Relaxed structures: Pnma CaMnO3(010) on I-4 ZnGa2S4(100)

2 cells of CaMnO3(010) on 1 of ZnGa2S4(100), with [100] along [010]; the film is strained by +0.0% and −1.4% in the plane and +0.6% along its normal. The learned potential PET-MAD placed the film on the substrate, for up to three pairs of terminations. DFT then relaxed up to 6 Å on each side of the interface, with the rest of the substrate held and the rest of the film rigid, and the same atoms of each slab alone.

The interface (24 Ca, 14 Ga, 24 Mn, 72 O, 28 S and 7 Zn atoms), relaxed in r2SCAN+rVV10:
169
Lattice="5.2788 0 0 0 10.3367 0 0 0 56" pbc="T T F"
S 1.373 1.212 6.991
S 3.924 3.956 7.103
Ga 2.604 2.518 8.231
Zn 0.304 0.399 8.714
Ga 4.95 4.748 8.826
S 3.95 6.545 9.744
S 1.371 3.785 9.835
S 1.383 8.983 9.787
S 3.9 1.396 9.85
Ga 0.016 7.769 11.143
Ga 2.666 10.332 11.134
Zn 2.616 5.214 11.169
S 1.312 1.339 12.407
S 4.01 3.832 12.447
S 1.33 6.544 12.542
S 3.907 8.981 12.48
Zn 0 0 13.786
Ga 2.639 2.584 13.786
Ga 0 5.168 13.786
S 3.942 6.524 15.045
S 1.26 3.813 15.123
S 1.38 8.981 15.088
S 3.976 1.356 15.165
Ga 2.639 0 16.425
Zn 2.639 5.168 16.425
Ga 0 7.753 16.425
S 1.302 1.356 17.685
S 4.019 3.813 17.727
S 1.337 6.524 17.805
S 3.899 8.981 17.762
Zn 0 0 19.064
Ga 2.639 2.584 19.064
Ga 0 5.168 19.064
S 3.954 6.551 20.311
S 3.973 1.342 20.445
S 1.266 3.831 20.407
S 1.376 8.979 20.369
Zn 2.651 5.228 21.681
Ga 5.276 7.766 21.711
Ga 2.625 10.327 21.714
S 1.402 1.383 23.012
S 3.914 3.801 22.999
S 1.336 6.56 23.12
S 3.898 8.969 23.069
Ga 0.331 4.751 24.023
Zn 5.015 0.355 24.129
Ga 2.7 2.544 24.613
S 3.979 1.254 25.846
S 1.382 3.964 25.755
O 2.775 3.072 28.173
O 0.114 5.231 28.174
O 2.781 8.148 28.169
O 0.182 10.29 28.172
Ca 2.551 0.15 28.324
Ca 5.168 2.855 28.302
Ca 2.535 5.398 28.352
Ca 5.176 7.985 28.365
O 3.828 1.286 29.795
O 1.18 1.755 29.806
O 3.814 6.447 29.872
O 1.178 6.924 29.864
Mn 0.102 0.228 30.012
Mn 2.728 2.808 30.012
Mn 0.085 5.399 30.036
Mn 2.73 7.97 30.037
O 4.289 3.867 30.259
O 1.644 4.341 30.261
O 4.287 9.035 30.259
O 1.656 9.505 30.273
Ca 2.946 0.188 31.94
O 0.04 0.55 31.922
O 2.68 2.488 31.922
Ca 0.302 2.849 31.935
Ca 2.938 5.353 31.946
O 0.042 5.711 31.936
O 2.682 7.662 31.935
Ca 0.301 8.019 31.945
O 4.251 3.905 33.507
O 1.599 4.292 33.509
O 4.251 9.073 33.507
O 1.599 9.46 33.509
Mn 0.094 0.23 33.775
Mn 2.734 2.813 33.775
Mn 0.094 5.398 33.775
Mn 2.734 7.981 33.775
O 3.868 1.335 34.041
O 1.216 1.722 34.043
O 3.868 6.503 34.041
O 1.216 6.891 34.043
Ca 2.538 0.293 35.639
Ca 5.189 2.792 35.639
O 2.8 3.17 35.639
O 0.152 5.068 35.639
Ca 2.538 5.461 35.639
Ca 5.189 7.96 35.639
O 2.8 8.339 35.639
O 0.152 10.236 35.639
O 3.869 1.335 37.236
O 1.217 1.721 37.235
O 3.869 6.503 37.236
O 1.217 6.889 37.235
Mn 0.094 0.23 37.503
Mn 2.734 2.812 37.504
Mn 0.094 5.398 37.503
Mn 2.734 7.981 37.504
O 4.25 3.906 37.771
O 1.599 4.291 37.769
O 4.25 9.074 37.771
O 1.599 9.46 37.769
Ca 2.928 0.165 39.366
O 0.037 0.56 39.367
O 2.668 2.455 39.367
Ca 0.28 2.837 39.368
Ca 2.928 5.333 39.366
O 0.037 5.729 39.367
O 2.668 7.624 39.367
Ca 0.28 8.005 39.368
O 4.251 3.905 40.964
O 1.599 4.292 40.965
O 4.251 9.073 40.964
O 1.599 9.46 40.965
Mn 0.094 0.23 41.231
Mn 2.734 2.813 41.231
Mn 0.094 5.398 41.231
Mn 2.734 7.981 41.231
O 3.868 1.335 41.497
O 1.216 1.722 41.499
O 3.868 6.503 41.497
O 1.216 6.891 41.499
Ca 2.538 0.293 43.095
Ca 5.189 2.792 43.095
O 2.8 3.17 43.095
O 0.152 5.068 43.095
Ca 2.538 5.461 43.095
Ca 5.189 7.96 43.095
O 2.8 8.339 43.095
O 0.152 10.236 43.095
O 3.856 1.337 44.709
O 1.217 1.732 44.708
O 3.856 6.506 44.709
O 1.217 6.9 44.708
Mn 0.088 0.242 44.962
Mn 2.73 2.83 44.961
Mn 0.088 5.41 44.962
Mn 2.73 7.998 44.961
O 4.25 3.92 45.235
O 1.61 4.32 45.233
O 4.25 9.088 45.235
O 1.61 9.488 45.233
O 0.04 0.57 46.831
O 2.676 2.502 46.831
O 0.04 5.739 46.831
O 2.676 7.67 46.831
Ca 2.896 0.179 46.92
Ca 0.258 2.894 46.921
Ca 2.896 5.347 46.92
Ca 0.258 8.063 46.921
O 4.197 3.965 48.533
O 1.556 4.274 48.532
O 4.197 9.133 48.533
O 1.556 9.443 48.532
Mn 0.118 0.313 48.662
Mn 2.759 2.76 48.662
Mn 0.118 5.481 48.662
Mn 2.759 7.928 48.662
O 3.837 1.301 48.98
O 1.199 1.771 48.979
O 3.837 6.469 48.98
O 1.199 6.94 48.979

The strained slab of Pnma CaMnO3(010) alone (24 Ca, 24 Mn and 72 O atoms), relaxed in r2SCAN+rVV10:
120
Lattice="5.2788 0 0 0 10.3367 0 0 0 34.56" pbc="T T F"
O 0.154 0.019 6.875
O 2.794 3.023 6.875
O 0.153 5.191 6.876
O 2.793 8.189 6.876
Ca 2.554 0.186 7.067
Ca 5.193 2.858 7.066
Ca 2.553 5.357 7.067
Ca 5.192 8.023 7.067
O 3.831 1.285 8.549
O 1.192 1.757 8.547
O 1.192 6.926 8.549
O 3.831 6.453 8.551
Mn 0.102 0.236 8.736
Mn 2.742 2.806 8.736
Mn 0.102 5.405 8.736
Mn 2.742 7.974 8.737
O 4.3 3.87 8.968
O 1.661 4.341 8.967
O 4.3 9.038 8.968
O 1.661 9.509 8.968
O 0.052 0.545 10.64
O 2.69 2.496 10.639
O 0.052 5.713 10.641
O 2.69 7.665 10.64
Ca 2.949 0.189 10.661
Ca 0.31 2.851 10.66
Ca 2.949 5.356 10.662
Ca 0.31 8.02 10.661
O 4.262 3.906 12.227
O 1.61 4.293 12.229
O 4.262 9.074 12.227
O 1.61 9.461 12.229
Mn 0.104 0.231 12.494
Mn 2.745 2.814 12.494
Mn 0.104 5.4 12.494
Mn 2.745 7.982 12.494
O 3.879 1.336 12.76
O 1.227 1.724 12.762
O 3.879 6.505 12.76
O 1.227 6.892 12.762
Ca 2.548 0.294 14.359
Ca 5.2 2.793 14.359
O 2.811 3.172 14.358
O 0.163 5.069 14.358
Ca 2.548 5.463 14.359
Ca 5.2 7.961 14.359
O 2.811 8.34 14.358
O 0.163 10.238 14.358
O 3.879 1.336 15.956
O 1.228 1.722 15.954
O 3.879 6.505 15.956
O 1.228 6.891 15.954
Mn 0.104 0.231 16.222
Mn 2.744 2.814 16.223
Mn 0.104 5.4 16.222
Mn 2.744 7.982 16.223
O 4.261 3.907 16.491
O 1.609 4.293 16.489
O 4.261 9.075 16.491
O 1.609 9.461 16.489
Ca 2.939 0.166 18.086
O 0.048 0.562 18.087
O 2.678 2.457 18.087
Ca 0.29 2.839 18.087
Ca 2.939 5.335 18.086
O 0.048 5.73 18.087
O 2.678 7.625 18.087
Ca 0.29 8.007 18.087
O 4.262 3.906 19.683
O 1.61 4.293 19.685
O 4.262 9.074 19.683
O 1.61 9.461 19.685
Mn 0.104 0.231 19.951
Mn 2.745 2.814 19.951
Mn 0.104 5.4 19.951
Mn 2.745 7.982 19.951
O 3.879 1.336 20.217
O 1.227 1.724 20.219
O 3.879 6.505 20.217
O 1.227 6.892 20.219
Ca 2.548 0.294 21.815
Ca 5.2 2.793 21.815
O 2.811 3.172 21.815
O 0.163 5.069 21.815
Ca 2.548 5.463 21.815
Ca 5.2 7.961 21.815
O 2.811 8.34 21.815
O 0.163 10.238 21.815
O 3.866 1.339 23.429
O 1.227 1.734 23.428
O 3.866 6.507 23.429
O 1.227 6.902 23.428
Mn 0.098 0.243 23.682
Mn 2.741 2.831 23.681
Mn 0.098 5.412 23.682
Mn 2.741 8 23.681
O 4.26 3.921 23.955
O 1.621 4.321 23.952
O 4.26 9.089 23.955
O 1.621 9.489 23.952
Ca 2.906 0.18 25.64
O 0.05 0.572 25.551
O 2.687 2.503 25.551
Ca 0.269 2.896 25.641
Ca 2.906 5.349 25.64
O 0.05 5.74 25.551
O 2.687 7.672 25.551
Ca 0.269 8.064 25.641
O 4.208 3.966 27.252
O 1.567 4.276 27.252
O 4.208 9.135 27.252
O 1.567 9.444 27.252
Mn 0.129 0.314 27.382
Mn 2.769 2.761 27.381
Mn 0.129 5.483 27.382
Mn 2.769 7.93 27.381
O 3.848 1.302 27.7
O 1.209 1.773 27.698
O 3.848 6.47 27.7
O 1.209 6.941 27.698

The interface (24 Ca, 14 Ga, 24 Mn, 72 O, 28 S and 7 Zn atoms), relaxed in r2SCAN+rVV10:
169
Lattice="5.2788 0 0 0 10.3367 0 0 0 56" pbc="T T F"
S 1.373 1.212 7.08
S 3.924 3.956 7.193
Ga 2.604 2.518 8.321
Zn 0.304 0.399 8.804
Ga 4.95 4.748 8.916
S 3.95 6.545 9.833
S 3.9 1.396 9.94
S 1.371 3.785 9.925
S 1.383 8.983 9.877
Ga 0.016 7.769 11.233
Ga 2.666 10.332 11.224
Zn 2.616 5.214 11.259
S 1.312 1.339 12.497
S 4.01 3.832 12.536
S 1.33 6.544 12.632
S 3.907 8.981 12.57
Zn 0 0 13.875
Ga 2.639 2.584 13.875
Ga 0 5.168 13.875
S 3.942 6.524 15.135
S 1.26 3.813 15.212
S 1.38 8.981 15.178
S 3.976 1.356 15.255
Ga 2.639 0 16.515
Zn 2.639 5.168 16.515
Ga 0 7.753 16.515
S 1.302 1.356 17.774
S 4.019 3.813 17.817
S 1.337 6.524 17.894
S 3.899 8.981 17.852
Zn 0 0 19.154
Ga 2.639 2.584 19.154
Ga 0 5.168 19.154
S 3.937 6.518 20.409
S 3.973 1.354 20.54
S 1.268 3.827 20.499
S 1.386 9.009 20.466
Ga 2.623 0.019 21.834
Zn 2.668 5.182 21.812
Ga 5.266 7.774 21.762
S 1.371 1.444 23.105
S 3.917 8.976 23.134
S 3.933 3.756 23.168
S 1.319 6.571 23.176
Ga 0.282 4.833 24.157
Zn 5.072 0.342 24.251
Ga 2.652 2.516 24.816
S 3.617 0.831 25.839
S 1.604 4.245 25.787
O 4.869 2.834 27.944
O 2.264 7.57 27.891
O 4.902 7.964 27.887
O 2.234 2.379 27.953
Mn 3.868 1.365 28.215
Mn 1.194 3.826 28.24
Mn 3.843 6.569 28.286
Mn 1.217 8.967 28.29
O 5.256 0.172 28.399
O 2.6 5.029 28.432
O 5.221 5.366 28.374
O 2.581 10.166 28.448
Ca 1.345 1.241 29.929
Ca 3.97 3.952 29.926
Ca 1.337 6.365 29.93
Ca 3.993 9.171 29.942
O 3.738 1.654 30.034
O 1.071 3.544 30.034
O 3.708 6.879 30.04
O 1.057 8.652 30.042
O 0.045 0.237 31.612
O 2.679 4.967 31.607
O 0.033 5.412 31.612
O 2.676 10.125 31.611
Mn 3.778 1.31 31.881
Mn 1.136 3.896 31.89
Mn 3.775 6.479 31.901
Mn 1.141 9.062 31.902
O 2.246 2.385 32.143
O 4.887 2.82 32.154
O 2.246 7.551 32.16
O 4.886 7.988 32.163
O 3.822 0.966 33.732
Ca 0.931 1.361 33.732
Ca 3.58 3.857 33.733
O 1.191 4.239 33.733
O 3.822 6.134 33.732
Ca 0.931 6.529 33.732
Ca 3.58 9.025 33.733
O 1.191 9.407 33.733
O 2.26 2.403 35.331
O 4.887 2.79 35.329
O 2.26 7.571 35.331
O 4.887 7.958 35.329
Mn 3.766 1.296 35.596
Mn 1.125 3.881 35.596
Mn 3.766 6.464 35.596
Mn 1.125 9.05 35.596
O 5.27 0.191 35.862
O 2.643 4.972 35.865
O 5.27 5.359 35.862
O 2.643 10.14 35.865
Ca 1.321 1.233 37.461
O 3.707 1.627 37.461
O 1.059 3.524 37.461
Ca 3.949 3.903 37.461
Ca 1.321 6.401 37.461
O 3.707 6.795 37.461
O 1.059 8.692 37.461
Ca 3.949 9.071 37.461
O 5.269 0.191 39.058
O 2.642 4.973 39.057
O 5.269 5.359 39.058
O 2.642 10.142 39.057
Mn 3.765 1.296 39.324
Mn 1.125 3.882 39.325
Mn 3.765 6.464 39.324
Mn 1.125 9.05 39.325
O 2.26 2.403 39.591
O 4.888 2.789 39.593
O 2.26 7.571 39.591
O 4.888 7.957 39.593
O 3.822 0.966 41.189
Ca 0.931 1.361 41.188
Ca 3.58 3.857 41.189
O 1.191 4.239 41.189
O 3.822 6.134 41.189
Ca 0.931 6.529 41.188
Ca 3.58 9.025 41.189
O 1.191 9.407 41.189
O 2.26 2.403 42.787
O 4.887 2.79 42.785
O 2.26 7.571 42.787
O 4.887 7.958 42.785
Mn 3.766 1.296 43.053
Mn 1.125 3.881 43.053
Mn 3.766 6.464 43.053
Mn 1.125 9.05 43.053
O 5.27 0.191 43.319
O 2.643 4.972 43.321
O 5.27 5.359 43.319
O 2.643 10.14 43.321
Ca 1.32 1.255 44.915
O 3.703 1.617 44.923
O 1.062 3.557 44.923
Ca 3.957 3.915 44.916
Ca 1.32 6.424 44.915
O 3.703 6.785 44.923
O 1.062 8.725 44.923
Ca 3.957 9.083 44.916
O 0.03 0.226 46.57
O 2.669 4.949 46.571
O 0.03 5.394 46.57
O 2.669 10.117 46.571
Mn 3.76 1.302 46.825
Mn 1.12 3.873 46.825
Mn 3.76 6.47 46.825
Mn 1.12 9.041 46.825
O 2.221 2.363 47.005
O 4.862 2.809 47.005
O 2.221 7.531 47.005
O 4.862 7.978 47.005
Ca 0.935 1.255 48.537
Ca 3.574 3.918 48.538
Ca 0.935 6.424 48.537
Ca 3.574 9.086 48.538
O 3.814 1.081 48.683
O 1.176 4.091 48.685
O 3.814 6.25 48.683
O 1.176 9.259 48.685

The strained slab of Pnma CaMnO3(010) alone (24 Ca, 24 Mn and 72 O atoms), relaxed in r2SCAN+rVV10:
120
Lattice="5.2788 0 0 0 10.3367 0 0 0 34.56" pbc="T T F"
O 2.31 2.442 6.955
O 4.95 2.816 6.954
O 2.312 7.612 6.956
O 4.949 7.985 6.954
Mn 3.883 1.416 7.301
Mn 1.244 3.842 7.301
Mn 3.884 6.584 7.301
Mn 1.243 9.011 7.301
O 5.255 0.2 7.417
O 2.616 5.059 7.417
O 5.255 5.368 7.417
O 2.616 10.226 7.417
Ca 1.361 1.25 8.933
Ca 4.001 4.008 8.932
Ca 1.361 6.418 8.933
Ca 4.001 9.177 8.932
O 3.747 1.711 9.063
O 1.106 3.547 9.063
O 3.747 6.88 9.064
O 1.106 8.716 9.063
O 0.069 0.268 10.632
O 2.709 4.99 10.628
O 0.069 5.436 10.632
O 2.709 10.158 10.628
Mn 3.805 1.334 10.917
Mn 1.167 3.924 10.918
Mn 3.805 6.503 10.917
Mn 1.167 9.092 10.918
O 2.278 2.412 11.177
O 4.918 2.844 11.18
O 2.278 7.581 11.177
O 4.918 8.012 11.18
O 3.849 0.991 12.749
Ca 0.958 1.386 12.748
Ca 3.607 3.882 12.749
O 1.219 4.264 12.749
O 3.849 6.159 12.749
Ca 0.958 6.554 12.748
Ca 3.607 9.051 12.749
O 1.219 9.432 12.749
O 2.287 2.428 14.347
O 4.914 2.815 14.345
O 2.287 7.596 14.347
O 4.914 7.983 14.345
Mn 3.793 1.321 14.613
Mn 1.152 3.907 14.613
Mn 3.793 6.489 14.613
Mn 1.152 9.075 14.613
O 0.018 0.216 14.879
O 2.67 4.997 14.881
O 0.018 5.385 14.879
O 2.67 10.166 14.881
Ca 1.349 1.258 16.477
O 3.734 1.652 16.477
O 1.087 3.549 16.477
Ca 3.976 3.928 16.477
Ca 1.349 6.426 16.477
O 3.734 6.82 16.477
O 1.087 8.717 16.477
Ca 3.976 9.096 16.477
O 0.018 0.216 18.074
O 2.669 4.999 18.073
O 0.018 5.385 18.074
O 2.669 10.167 18.073
Mn 3.793 1.321 18.341
Mn 1.153 3.907 18.341
Mn 3.793 6.49 18.341
Mn 1.153 9.075 18.341
O 2.288 2.428 18.607
O 4.915 2.814 18.609
O 2.288 7.597 18.607
O 4.915 7.982 18.609
O 3.849 0.991 20.205
Ca 0.958 1.386 20.204
Ca 3.607 3.882 20.206
O 1.219 4.264 20.205
O 3.849 6.159 20.205
Ca 0.958 6.554 20.204
Ca 3.607 9.051 20.206
O 1.219 9.432 20.205
O 2.287 2.428 21.803
O 4.914 2.815 21.802
O 2.287 7.596 21.803
O 4.914 7.983 21.802
Mn 3.793 1.321 22.069
Mn 1.152 3.907 22.069
Mn 3.793 6.489 22.069
Mn 1.152 9.075 22.069
O 0.018 0.216 22.335
O 2.67 4.997 22.337
O 0.018 5.385 22.335
O 2.67 10.166 22.337
Ca 1.347 1.28 23.931
O 3.731 1.642 23.939
O 1.09 3.582 23.94
Ca 3.985 3.94 23.932
Ca 1.347 6.449 23.931
O 3.731 6.811 23.939
O 1.09 8.75 23.94
Ca 3.985 9.108 23.932
O 0.058 0.251 25.586
O 2.697 4.974 25.587
O 0.058 5.42 25.586
O 2.697 10.143 25.587
Mn 3.787 1.327 25.841
Mn 1.148 3.898 25.841
Mn 3.787 6.495 25.841
Mn 1.148 9.066 25.841
O 2.248 2.388 26.021
O 4.889 2.834 26.022
O 2.248 7.557 26.021
O 4.889 8.003 26.022
Ca 0.962 1.28 27.553
Ca 3.601 3.943 27.554
Ca 0.962 6.449 27.553
Ca 3.601 9.111 27.554
O 3.842 1.107 27.699
O 1.204 4.116 27.701
O 3.842 6.275 27.699
O 1.204 9.285 27.701
